Relaxed surfaces of Mo7N12Ta (Cm)

Miller indices refer to the conventional cell with roughly a = 5.0 Å, b = 8.6 Å, c = 10.8 Å, beta = 108.2°. A slab's termination, or an adsorbate's site, needn't be the most stable one. Unless it was free, the lattice is the bulk crystal's, which may come from another functional.

A (112) slab (28 Mo, 48 N and 4 Ta atoms), relaxed in r2SCAN with the first 29 atoms held:
80
Lattice="4.9736 0 0 1.7385 15.4349 0 0 0 25.521" pbc="T T F"
Mo 2.515 3.229 10.484
Mo 1.66 0.599 11.233
Ta 5.011 8.308 11.232
N 0.825 2.402 11.331
Mo 5.004 4.353 11.317
N 4.187 10.167 11.262
Mo 3.386 12.128 11.25
N 0.816 6.29 11.431
N 4.165 14.066 11.368
Mo 5.847 13.22 12.218
N 3.359 3.542 12.323
Mo 2.492 5.446 12.285
N 3.428 7.317 12.341
N 1.742 11.316 12.26
N 1.816 15.088 12.273
N 2.46 0.708 13.187
N 0.837 4.559 13.242
N 4.182 12.332 13.18
Mo 5.025 6.463 13.349
N 5.817 8.369 13.255
Mo 3.405 14.244 13.273
Mo 4.17 3.834 14.098
Ta 2.548 11.542 14.097
N 1.724 13.401 14.127
Mo 5.896 15.362 14.115
N 4.937 1.865 14.233
N 3.336 5.636 14.196
Mo 2.541 7.587 14.182
N 3.327 9.524 14.296
N 3.887 5.906 7.298
N 4.294 9.444 7.438
N 2.2 13.62 7.376
N 0.928 1.741 7.505
Mo 0.051 0.022 7.681
Mo 3.461 7.648 7.655
N 1.689 7.05 8.224
N 5.031 14.703 8.43
Mo 2.508 1.124 8.533
Mo 5.875 8.904 8.456
N 1.657 10.809 8.5
N 3.264 3.097 8.554
Ta 2.544 5.195 8.574
Mo 5.872 13.016 8.556
Mo 3.364 9.972 9.318
Mo 4.978 2.24 9.402
N 0.926 4.104 9.43
N 4.211 7.979 9.418
N 4.28 11.847 9.354
N 0.817 0.28 9.47
N 1.691 9.094 10.337
N 1.691 12.936 10.312
N 3.321 1.351 10.388
N 3.315 5.179 10.366
Mo 5.866 11.004 10.395
Mo 1.65 1.007 15.11
N 4.257 14.532 15.14
N 2.596 2.869 15.156
N 0.897 6.777 15.212
Mo 5.004 8.678 15.177
N 5.958 10.529 15.218
N 5.102 4.011 15.948
N 3.49 11.697 15.979
N 4.936 0.122 16.09
Mo 4.192 2.06 16.176
N 3.3 7.799 16.157
Mo 2.585 9.727 16.263
Ta 4.988 14.658 16.898
Mo 1.745 3.112 16.973
Mo 1.547 7.008 16.95
Mo 5.09 10.821 17.022
N 2.521 1.159 17.055
N 5.852 8.865 17.138
N 5.941 12.693 17.247
N 2.604 4.945 17.267
Mo 4.373 4.57 17.649
Mo 2.743 12.303 17.67
N 5.069 2.766 18.033
N 5.363 6.107 18.083
N 3.459 10.446 18.059
N 3.661 13.773 18.124

A (112) slab (28 Mo, 48 N and 4 Ta atoms), relaxed in r2SCAN with the first 34 atoms held:
80
Lattice="4.9736 0 0 1.7385 15.4349 0 0 0 26.483" pbc="T T F"
N 3.301 1.325 11.339
N 1.672 9.098 11.277
N 1.688 12.909 11.284
Mo 2.515 3.229 11.446
N 3.307 5.134 11.352
Mo 5.869 11.01 11.37
Mo 1.66 0.599 12.195
Ta 5.011 8.308 12.194
N 4.187 10.167 12.224
Mo 3.386 12.128 12.212
N 0.825 2.402 12.293
Mo 5.004 4.353 12.279
N 4.165 14.066 12.33
N 0.816 6.29 12.393
Mo 2.492 5.446 13.247
N 1.742 11.316 13.222
Mo 5.847 13.22 13.18
N 1.816 15.088 13.235
N 3.359 3.542 13.285
N 3.428 7.317 13.303
N 2.46 0.708 14.149
N 4.182 12.332 14.142
N 0.837 4.559 14.204
N 5.817 8.369 14.217
Mo 3.405 14.244 14.235
Mo 5.025 6.463 14.311
Mo 4.17 3.834 15.061
Mo 2.541 7.587 15.144
Ta 2.548 11.542 15.059
N 1.724 13.401 15.089
Mo 5.896 15.362 15.077
N 4.937 1.865 15.195
N 3.336 5.636 15.158
N 3.327 9.524 15.258
N 1.715 8.21 7.372
N 1.729 4.974 7.532
Mo 0.822 6.513 7.703
N 4.097 6.081 8.328
N 2.279 13.595 8.357
N 0.942 1.705 8.485
Mo 3.306 7.955 8.472
N 4.136 9.665 8.479
Mo 1.818 15.403 8.65
Ta 2.586 5.038 9.31
N 5.037 14.673 9.295
N 1.683 6.879 9.441
Mo 5.809 8.909 9.362
N 1.6 10.855 9.436
Mo 2.518 1.071 9.504
N 3.31 3.035 9.509
Mo 5.927 12.952 9.516
Mo 3.335 10.016 10.311
N 0.825 0.237 10.439
Mo 4.997 2.205 10.375
N 0.943 4.084 10.411
N 4.182 8.087 10.37
N 4.277 11.87 10.351
Mo 1.616 1.019 16.086
N 2.54 2.994 16.125
Mo 5.027 8.686 16.136
N 4.244 14.542 16.11
N 0.896 6.778 16.163
N 5.962 10.524 16.194
N 3.485 11.707 16.952
N 4.936 0.114 17.053
Mo 4.173 2.018 17.064
N 4.953 3.814 17.127
N 3.354 7.792 17.118
Mo 2.587 9.742 17.242
Mo 1.7 3.452 17.757
Mo 1.784 6.97 17.801
Ta 4.948 14.685 17.875
N 2.547 1.248 18.017
Mo 5.091 10.81 18.005
N 5.887 8.826 18.119
N 5.926 12.689 18.224
N 1.987 5.269 18.453
Mo 2.737 12.317 18.63
N 3.462 10.469 19.047
N 3.634 13.813 19.09

A (11-4) slab (35 Mo, 60 N and 5 Ta atoms), relaxed in r2SCAN with the first 34 atoms held:
100
Lattice="4.9736 0 0 1.5982 17.6429 0 0 0 27.0488" pbc="T T F"
N 4.127 14.687 11.629
N 3.317 5.914 11.696
Mo 2.521 7.84 11.932
Mo 3.32 16.609 11.861
N 2.609 0.821 12.012
N 3.414 9.697 12.079
N 0.858 4.75 12.525
N 1.652 13.516 12.463
Mo 5.782 15.421 12.708
Mo 4.982 6.651 12.779
N 1.623 17.337 12.831
N 0.823 8.569 12.902
Ta 4.193 1.679 13.227
Mo 4.996 10.497 13.235
N 3.387 3.519 13.421
N 4.186 12.292 13.351
Mo 2.54 5.393 13.538
Mo 3.341 14.154 13.46
N 4.106 16.063 13.723
N 3.3 7.289 13.794
N 1.664 11.168 14.135
N 0.854 2.394 14.203
Mo 5.031 4.321 14.438
Mo 5.831 13.09 14.368
N 1.744 14.945 14.519
N 0.95 6.177 14.586
N 3.369 1.231 15.031
N 4.162 9.996 14.97
Mo 3.319 11.901 15.214
Mo 2.518 3.132 15.285
N 4.133 13.818 15.337
N 3.333 5.049 15.408
Mo 2.533 6.977 15.742
Ta 3.328 15.803 15.734
N 4.86 3.379 7.447
N 4.542 6.899 7.478
N 5.717 12.24 7.499
N 5.216 15.841 7.48
Mo 4.16 5.18 8.069
Mo 4.989 13.929 8.073
N 2.49 1.632 8.219
Ta 4.205 8.628 8.333
N 3.345 10.493 8.286
Mo 4.975 17.417 8.311
Mo 1.584 3.472 8.399
Mo 2.481 12.397 8.501
N 2.393 5.269 8.593
N 3.203 14.177 8.756
N 4.948 0.554 9.068
N 5.783 9.401 9.14
Mo 4.107 2.499 9.306
Mo 4.952 11.366 9.4
N 5.04 4.423 9.621
N 5.833 13.272 9.674
N 3.339 8.245 10.009
N 4.106 17.028 9.95
Mo 1.654 1.29 10.162
Mo 2.479 10.155 10.231
N 2.424 3.173 10.292
N 3.256 12.047 10.379
Ta 1.679 5.162 10.777
Mo 2.485 14.027 10.763
N 1.677 15.812 10.844
N 0.89 7.025 10.911
Mo 4.204 0.034 10.951
Mo 5.018 8.914 11.039
N 4.942 1.941 11.171
N 5.76 10.812 11.248
N 1.704 8.783 15.867
N 2.5 17.621 15.912
Mo 5.03 1.871 16.046
Mo 5.83 10.635 15.96
N 0.834 3.798 16.309
N 1.625 12.587 16.258
N 4.167 7.666 16.639
N 4.966 16.484 16.69
Mo 3.348 9.579 16.889
Mo 2.544 0.788 16.957
N 3.431 2.649 17.124
N 4.226 11.441 17.058
N 1.705 6.485 17.468
N 2.584 15.352 17.599
Mo 0.844 8.413 17.721
Mo 1.618 17.295 17.774
N 0.82 1.519 17.902
N 1.606 10.339 17.866
Ta 5.817 12.391 18.032
Mo 4.996 3.708 18.062
N 4.19 5.368 18.292
Mo 3.401 7.233 18.514
N 5.072 14.204 18.606
N 3.411 0.264 18.733
N 4.198 9.025 18.679
Mo 4.237 16.125 18.69
Mo 0.894 6.028 19.234
Mo 1.873 14.672 19.25
N 1.286 4.17 19.341
N 2.294 12.936 19.297
N 1.843 7.617 19.643
N 3.057 15.942 20.114

A (023) slab (28 Mo, 48 N and 4 Ta atoms), relaxed in r2SCAN with the first 31 atoms held:
80
Lattice="4.9969 0 0 0.8693 16.4683 0 0 0 25.4284" pbc="T T F"
Mo 5.016 11.893 10.77
N 4.136 13.785 10.817
N 4.976 1.126 11.002
Mo 0.878 2.982 11.039
N 5.047 4.873 11.225
N 1.745 8.858 11.526
Mo 2.517 10.8 11.636
N 1.732 12.711 11.649
N 2.478 -0.001 11.896
Mo 2.544 14.649 11.906
Mo 3.334 1.92 12.037
N 2.455 3.811 12.084
N 4.156 7.734 12.397
Mo 5.057 9.593 12.452
N 4.231 11.471 12.633
N 0.93 15.355 12.796
Mo 0.835 0.826 12.904
N 5.047 2.733 12.923
Ta 0.851 4.727 13.239
N 1.658 6.593 13.303
Mo 2.517 8.524 13.443
N 1.638 10.416 13.49
N 3.347 14.225 13.675
Mo 4.246 16.081 13.711
N 2.549 1.504 13.897
N 4.244 5.489 14.199
Mo 5.016 7.431 14.309
N 4.231 9.341 14.322
Mo 5.042 11.28 14.579
N 0.849 13.098 14.568
Mo 1.704 15.019 14.71
N 4.996 6.494 7.16
N 5.427 9.718 7.28
N 1.579 13.435 7.873
N 0.421 0.549 8.015
Mo 0.789 8.014 7.956
Ta 0.779 11.475 8.014
Mo 3.41 6.236 8.336
Mo 2.291 15.501 8.263
N 2.521 4.547 8.381
N 2.559 8.052 8.477
N 4.209 12.255 8.805
N 4.044 15.951 8.776
Mo 4.972 14.201 9.044
N 4.969 3.276 9.167
Mo 4.293 1.436 9.277
Mo 0.867 5.262 9.342
N 4.937 7.222 9.524
N 1.649 11.12 9.699
Mo 2.522 13.005 9.756
N 1.647 14.913 10.016
N 2.603 2.216 10.091
Mo 3.344 4.178 10.222
N 2.553 6.092 10.28
Ta 3.33 8.03 10.617
N 4.142 9.948 10.631
N 4.937 0.451 14.783
N 1.697 4.369 15.048
Mo 2.56 6.219 15.103
N 1.752 8.146 15.343
N 3.27 11.905 15.318
Mo 4.198 13.878 15.556
N 3.424 15.814 15.637
Ta 3.315 1.278 15.925
N 4.2 3.164 15.894
Mo 5.065 5.155 16.133
N 4.134 7.103 16.192
Mo 1.713 12.784 16.396
N 0.907 14.515 16.552
N 0.791 11.152 16.767
Mo 2.605 4.129 16.891
N 1.775 2.298 16.978
N 1.797 6.006 17.034
Mo 2.642 7.995 17.041
Mo 3.936 11.215 17.048
N 3.435 12.983 17.495
Mo 5.069 2.714 17.603
N 4.153 1.184 17.725
N 3.192 9.579 17.733
N 4.208 4.507 17.954

A (011) slab (28 Mo, 48 N and 4 Ta atoms), relaxed in r2SCAN with the first 29 atoms held:
80
Lattice="4.9969 0 0 -1.6292 13.3691 0 0 0 27.5921" pbc="T T F"
N 3.287 1.212 11.381
Mo 1.675 6.059 11.694
Ta 0.851 12.74 11.691
N 0.863 4.109 11.83
N 0.05 10.723 11.78
Mo 0.835 8.851 12.143
Mo 1.648 2.234 12.199
N 0.061 6.928 12.424
N 0.876 0.309 12.479
N 3.362 3.09 13.041
N 2.549 9.713 12.981
Mo 4.187 1.214 13.24
Mo 3.376 7.823 13.176
N 2.478 5.997 13.511
N 1.658 12.751 13.557
N -0.044 8.845 14.035
N 0.769 2.228 14.092
Mo 1.648 0.365 14.424
Mo 0.835 6.982 14.367
N -0.021 5.072 14.612
N -0.841 11.814 14.673
Mo 4.173 3.292 14.986
Ta 3.349 9.973 14.983
N 3.362 1.342 15.122
N 2.549 7.956 15.072
Mo 3.334 6.084 15.435
Mo 2.517 12.837 15.491
N 2.559 4.162 15.717
N 1.745 10.911 15.771
N 1.361 0.918 7.367
N 0.418 7.674 7.422
N -0.047 10.744 7.936
Mo 0.635 12.861 7.913
N 0.7 4.001 8.021
Mo 1.405 6.135 7.953
N 3.15 6.574 8.301
N 4.035 0.036 8.374
Mo -0.632 8.862 8.37
Ta 0.036 2.025 8.481
Mo 3.317 11.678 8.932
Mo 4.097 4.958 8.968
N 2.611 9.75 9.033
N 3.365 3.032 9.125
N 0.773 5.911 9.768
Mo 0.878 10.618 9.833
N -0.012 12.572 9.755
Mo 1.665 3.989 9.906
N 0.778 2.13 10.24
N -0.019 8.789 10.157
N 3.266 4.99 10.796
N 2.476 11.619 10.752
Mo 3.32 9.745 11.048
Mo 4.125 3.117 11.122
N 2.478 7.838 11.298
N 0.03 6.969 16.292
N 0.837 0.331 16.351
Mo 0.869 5.071 16.463
Mo 0.049 11.823 16.526
N 0.017 3.208 16.787
N -0.819 9.969 16.826
N 2.437 6.079 17.354
N 1.632 12.818 17.426
Mo 3.355 4.2 17.645
Mo 2.547 10.942 17.716
N 2.513 2.245 17.847
N 1.693 8.969 17.897
Mo 1.765 0.483 18.288
Ta 0.81 7.159 18.273
N 0.045 5.191 18.394
N -0.757 11.905 18.434
Mo 0.864 3.336 18.621
Mo 0.082 10.103 18.695
N 0.046 1.613 19.148
N -0.739 8.302 19.14
N 2.499 3.955 19.576
Mo 3.37 2.196 19.666
Mo 2.572 8.853 19.689
N 1.656 10.622 19.692
N 2.382 0.688 20.056
N 1.647 7.383 20.084

A (130) slab (35 Mo, 60 N and 5 Ta atoms), relaxed in r2SCAN with the first 40 atoms held:
100
Lattice="8.6415 0 0 2.9211 10.3713 0 0 0 27.1745" pbc="T T F"
Mo 2.914 1.707 11.331
Mo 4.374 6.979 11.315
Mo 7.235 6.984 11.348
Mo 8.703 1.592 11.387
Mo 5.776 1.712 11.363
Mo 10.16 6.875 11.37
N 1.429 3.036 11.946
N 7.305 3.021 11.937
N 2.888 8.309 11.931
N 8.768 8.29 11.916
N 5.813 8.311 12.044
N 4.357 3.04 12.052
N 8.672 5.819 12.338
N 1.52 0.574 12.402
N 4.328 0.554 12.366
N 7.211 0.554 12.362
N 2.981 5.844 12.389
N 5.779 5.823 12.358
Ta 4.372 4.763 13.374
Mo 5.84 9.954 13.378
Mo 4.396 1.994 13.842
Mo 1.469 2.114 13.817
Mo 7.248 2.108 13.785
Mo 5.853 7.277 13.824
Mo 2.927 7.386 13.803
Mo 8.708 7.381 13.769
N 2.998 3.423 14.391
N 5.763 3.438 14.4
N 4.46 8.692 14.37
N 7.222 8.71 14.385
N 8.692 3.442 14.506
N 10.147 8.713 14.498
N 2.904 0.956 14.816
N 8.663 0.956 14.82
N 4.364 6.221 14.792
N 7.315 6.245 14.843
N 10.113 6.225 14.812
N 5.854 0.976 14.856
Ta 8.706 5.165 15.828
Mo 10.175 10.356 15.832
N 4.191 0.132 7.428
N 4.41 10.187 7.53
N 5.654 4.962 7.626
N 2.994 5.218 7.584
N 7.104 7.748 8.03
Mo 5.636 9.149 8.398
Ta 4.247 3.953 8.688
Mo 5.899 6.288 8.768
Mo 4.441 1.021 8.885
Mo 1.352 1.172 8.919
Mo 2.787 6.396 8.868
Mo 7.215 1.254 9.047
Mo 8.565 6.82 8.996
N 2.899 2.478 9.24
N 4.417 7.745 9.177
N 5.745 2.616 9.262
N 8.639 2.636 9.559
N 9.972 7.998 9.554
N 2.834 0.022 9.84
N 8.668 0.108 9.942
N 10.044 5.425 9.887
N 7.31 5.487 9.889
N 5.813 0.135 10.007
N 4.263 5.355 9.956
Ta 8.674 4.355 10.962
Mo 10.17 9.534 10.98
Mo 2.947 2.508 16.22
Mo 4.393 7.755 16.196
Mo 7.226 7.776 16.24
Mo 8.727 2.37 16.304
Mo 5.786 2.502 16.262
Mo 10.168 7.679 16.292
N 1.452 3.84 16.872
N 4.387 3.844 16.892
N 7.364 3.852 16.867
N 2.915 9.108 16.87
N 5.809 9.06 16.896
N 8.778 9.136 16.861
N 5.809 6.608 17.234
N 4.332 1.404 17.282
N 2.974 6.644 17.309
N 8.663 6.623 17.327
N 1.581 1.434 17.356
N 7.22 1.359 17.374
Ta 4.307 5.525 18.244
Mo 2.846 0.277 18.464
Mo 7.223 3.001 18.623
Mo 8.666 8.25 18.575
Mo 4.393 2.794 18.673
Mo 1.625 3.018 18.721
Mo 5.841 8.02 18.66
Mo 2.988 8.179 18.712
N 3.004 4.272 19.115
N 7.237 9.431 19.11
N 4.416 9.537 19.059
N 5.811 4.06 19.227
N 2.996 1.748 19.649
N 4.444 6.99 19.582
N 8.719 3.041 19.729
N 10.135 8.202 19.77

A (13-4) slab (42 Mo, 72 N and 6 Ta atoms), relaxed in r2SCAN with the first 46 atoms held:
120
Lattice="8.6415 0 0 2.8673 13.1592 0 0 0 26.6543" pbc="T T F"
N 4.27 10.562 11.336
N 10.145 10.56 11.318
N 2.834 4.052 11.391
N 8.714 4.051 11.367
N 7.198 10.486 11.409
N 5.759 3.97 11.468
Mo 1.452 5.632 11.648
Ta 2.878 12.211 11.642
N 4.31 0.528 11.739
N 2.861 7.034 11.699
N 5.744 7.036 11.696
N 8.694 7.02 11.737
N 1.418 0.515 11.755
N 7.261 0.506 11.791
Mo 7.236 8.455 11.821
Mo 2.873 2.042 11.949
Mo 5.799 1.953 11.882
Mo 8.654 2.063 11.922
Mo 4.309 8.553 11.894
Mo 10.089 8.573 11.868
N 4.407 2.488 13.301
N 7.168 2.489 13.325
N 2.89 8.923 13.344
N 5.838 8.997 13.252
N 8.604 8.999 13.27
N 1.452 2.407 13.402
Mo 5.787 4.069 13.582
N 1.437 5.473 13.63
N 7.196 5.471 13.633
Ta 7.212 10.648 13.576
N 4.387 5.457 13.671
N 2.87 12.124 13.673
N 5.821 12.102 13.725
N 8.62 12.111 13.689
Mo 1.492 0.39 13.816
Mo 2.929 6.892 13.755
Mo 5.781 7.01 13.803
Mo 8.643 6.99 13.828
Mo 4.347 0.5 13.857
Mo 7.208 0.479 13.883
N 8.741 0.925 15.235
N 4.296 7.436 15.204
N 10.172 7.434 15.187
N 5.786 0.844 15.336
N 2.861 0.926 15.259
N 7.225 7.36 15.278
N 5.517 11.306 6.725
N 8.988 6.818 7.223
N 8.577 0.174 7.348
N 2.911 7.197 7.612
N 2.711 10.278 7.749
N 1.38 3.626 7.82
N 7.25 3.623 7.801
Mo 10.31 8.36 7.816
N 8.67 10.223 7.751
Mo 7.025 11.3 7.829
Ta 8.607 2.19 7.868
N 4.232 3.774 7.899
Mo 4.127 11.861 7.908
Mo 5.726 5.058 8.08
Mo 2.896 5.154 8.122
Mo 8.638 5.294 8.1
Mo 10.117 11.847 8.09
N 5.757 12.122 9.176
N 8.546 12.208 9.289
N 1.447 5.531 9.546
N 7.141 5.611 9.48
N 4.401 5.65 9.467
N 2.82 12.08 9.577
N 4.428 8.635 9.747
N 7.195 8.599 9.713
N 10.062 8.617 9.711
Ta 4.321 0.515 9.843
N 2.931 2.025 9.836
N 5.683 2.023 9.796
N 8.606 2.076 9.774
Mo 5.789 7.181 9.787
Mo 2.908 10.042 9.832
Mo 1.471 3.51 9.945
Mo 8.613 10.124 9.893
Mo 4.308 3.604 9.976
Mo 7.167 3.596 10.009
Mo 5.807 10.159 9.973
Ta 2.816 9.067 15.371
N 2.876 3.881 15.614
N 5.776 3.943 15.587
N 8.735 3.867 15.633
N 4.336 10.464 15.58
N 10.147 10.538 15.607
N 7.224 10.561 15.601
Mo 1.523 2.51 15.711
Mo 7.257 5.311 15.692
Mo 1.471 5.426 15.731
Mo 8.704 11.997 15.742
Mo 4.336 5.429 15.765
Mo 5.791 12.045 15.83
Mo 2.93 12.085 15.772
N 2.896 5.779 17.142
N 5.872 5.919 17.146
Mo 5.745 1.18 17.239
N 8.584 5.909 17.168
Ta 7.323 7.625 17.207
N 7.333 12.513 17.207
N 10.092 12.453 17.202
N 8.636 9.007 17.323
N 4.425 2.382 17.416
N 4.343 12.104 17.393
N 7.107 2.355 17.485
Mo 4.482 10.226 17.523
N 1.471 2.613 17.621
N 2.897 9.338 17.691
Mo 7.33 10.538 17.665
Mo 8.528 3.922 17.773
Mo 3.03 3.951 17.778
Mo 5.779 3.969 17.76
Mo 9.952 10.538 17.785
N 6.006 9.092 17.927
N 4.328 4.224 19.035
N 8.699 10.855 19.033
N 7.339 4.197 19.068

A (101) slab (42 Mo, 72 N and 6 Ta atoms), relaxed in r2SCAN with the first 46 atoms held:
120
Lattice="8.601 0 0 0 13.2183 0 0 0 26.5075" pbc="T T F"
N 4.301 3.605 11.238
N 0 10.281 11.18
N 1.366 3.654 11.319
N 7.235 3.654 11.319
N 2.942 10.329 11.263
N 5.659 10.329 11.263
Mo 1.453 9.899 12.629
Mo 7.148 9.899 12.629
Mo 2.848 3.223 12.686
Mo 5.753 3.223 12.686
Mo 4.301 9.838 12.731
N 1.431 1.671 12.848
N 7.17 1.671 12.848
Mo 0 3.155 12.796
N 2.879 8.341 12.792
N 5.722 8.341 12.792
N 0 8.408 12.85
Mo 0 0.294 12.937
N 4.301 1.733 12.903
Ta 4.301 6.894 12.932
N 4.301 11.862 13.115
N 0 5.186 13.173
N 1.359 11.91 13.198
N 7.242 11.91 13.198
N 2.935 5.235 13.254
N 5.666 5.235 13.254
Mo 1.452 4.804 14.62
Mo 7.149 4.804 14.62
Mo 2.847 11.48 14.563
Mo 5.754 11.48 14.563
Mo 4.301 4.736 14.731
N 1.422 9.922 14.726
N 7.179 9.922 14.726
Mo 0 11.419 14.665
N 0 3.314 14.838
N 2.869 3.252 14.783
N 5.732 3.252 14.783
N 4.301 9.989 14.784
Mo 4.301 1.875 14.871
Ta 0 8.475 14.867
N 0 0.225 15.049
N 2.942 0.273 15.133
N 5.659 0.273 15.133
N 4.301 6.767 15.107
N 1.366 6.816 15.188
N 7.235 6.816 15.188
N 1.534 0.35 7.54
N 0.006 5.667 8.507
N 7.322 11.886 8.698
Mo 2.823 0.092 8.834
Mo 0.107 0.152 8.845
N 2.953 5.256 8.809
N 5.646 5.254 8.779
Mo 1.541 6.604 8.926
Mo 7.055 6.582 8.946
Mo 4.298 6.786 8.944
Mo 5.771 13.129 8.947
N 4.292 11.921 8.982
N 4.294 8.647 9.245
N 7.21 8.606 9.241
N 1.332 8.661 9.227
N 1.401 11.681 9.157
N 0.021 1.983 9.337
N 5.645 2.037 9.312
Ta 4.315 3.823 9.31
Mo 0.054 10.531 9.254
N 2.991 2.097 9.365
Mo 7.154 1.632 10.746
Mo 2.852 8.334 10.699
Mo 5.74 8.325 10.702
Mo 1.463 1.663 10.762
Mo 8.594 8.234 10.766
N 2.857 0.084 10.905
N 5.752 0.062 10.905
Mo 4.319 1.55 10.852
N 1.446 6.713 10.899
N 7.153 6.699 10.913
N 4.295 6.813 10.909
N 0.013 0.157 10.951
Mo 4.295 11.874 10.978
Ta 0.004 5.293 11.199
Mo 1.474 13.02 16.512
Mo 7.135 13.032 16.505
Mo 2.833 6.381 16.555
Mo 5.761 6.384 16.615
Mo 4.287 12.981 16.613
N 1.405 4.841 16.714
N 7.174 4.852 16.725
Mo 8.588 6.335 16.686
Ta 4.304 9.992 16.665
N 2.89 11.455 16.683
N 5.701 11.465 16.68
N 8.596 11.529 16.738
N 4.319 4.891 16.778
N 4.321 1.804 16.952
N 7.24 1.771 17.028
Mo 8.599 3.483 16.992
N 0.046 8.4 16.985
N 1.416 1.786 17.05
N 2.924 8.399 17.073
N 5.642 8.501 17.385
Mo 5.751 1.372 18.399
Mo 2.874 1.53 18.436
Mo 0.009 1.34 18.47
Mo 1.508 8.051 18.495
Mo 7.343 8.191 18.503
Mo 4.623 4.575 18.646
N 2.761 6.427 18.591
Mo 4.125 7.802 18.645
Ta 8.561 11.604 18.631
N 4.325 0.145 18.685
N 1.384 13.008 18.709
N 7.181 13.022 18.675
N 0.049 3.219 18.821
N 5.834 3.39 18.766
N 5.57 6.343 18.777
N 8.559 6.769 18.764
N 8.292 9.66 19.21
N 3.304 3.065 19.259
N 2.929 8.882 19.595

A (11-3) slab (28 Mo, 48 N and 4 Ta atoms), relaxed in r2SCAN with the first 30 atoms held:
80
Lattice="4.9736 0 0 -0.8652 14.3443 0 0 0 27.018" pbc="T T F"
N 0.79 12.889 11.421
Mo 0.03 10.977 11.501
N 0.877 9.112 11.712
N 2.488 5.243 11.8
Ta 1.683 7.266 11.843
Mo 1.674 3.334 12.014
N 2.517 1.416 12.106
N 3.414 11.933 12.395
Mo 2.521 10.079 12.574
N 3.317 8.141 12.679
N -0.002 4.144 12.901
Mo 4.206 2.219 12.975
N 0.077 0.366 13.194
N 0.823 10.966 13.402
Mo 0.023 12.922 13.394
Mo 0.008 9.056 13.616
N 0.858 7.14 13.698
N 2.609 3.182 13.88
Mo 1.722 1.329 14.055
N 1.664 13.74 14.162
N 3.3 9.862 14.504
Mo 2.54 7.95 14.584
N 3.387 6.085 14.795
N 0.025 2.215 14.883
Ta 4.193 4.239 14.926
Mo 4.184 0.307 15.097
N 4.162 12.733 15.188
N 0.95 8.905 15.478
Mo 0.058 7.052 15.657
N 0.854 5.114 15.762
N 0.854 13.443 7.449
N 2.723 9.284 7.648
Mo 0.826 0.719 7.696
N 2.632 6.122 7.789
Mo 1.849 7.824 8.24
N 4.113 1.413 8.339
Mo 2.554 13.92 8.421
N 0.064 8.203 8.588
N 3.389 12.06 8.579
Ta 4.049 10.127 8.841
Mo 4.21 6.312 8.946
N -0.017 4.567 9.051
N 1.776 0.585 9.394
Mo 0.023 13.057 9.526
N 0.783 11.124 9.575
Mo 1.705 5.289 9.823
N 2.599 7.277 9.947
N 2.526 3.405 10.033
Mo 3.341 1.664 10.318
N 3.263 13.949 10.317
Mo 2.47 12.047 10.504
N 3.319 10.125 10.617
N 0.148 6.229 10.822
Mo 4.189 4.372 10.96
N 0.02 2.423 11.063
N 2.521 1.158 16.014
Mo 0.883 13.545 16.061
N 1.781 11.699 16.208
Mo 2.591 9.874 16.443
N 3.316 7.928 16.502
Mo 2.513 6.037 16.688
N 3.335 4.094 16.788
N 0.16 0.158 17.037
N 4.317 10.626 17.137
Mo 3.392 12.616 17.132
Mo 0.069 4.889 17.637
N 0.83 6.873 17.559
Ta 1.732 1.374 17.809
N 0.882 3.09 17.751
N 1.658 13.497 17.985
Mo 0.899 11.617 18.072
N 1.865 9.983 18.482
N 3.462 5.868 18.599
Mo 2.506 3.969 18.672
Mo 3.688 10.172 18.975
N 4.241 12.031 19.148
N 2.891 2.278 19.187
Mo 0.006 6.857 19.293
N 0.991 5.342 19.636
N -0.51 8.694 19.746
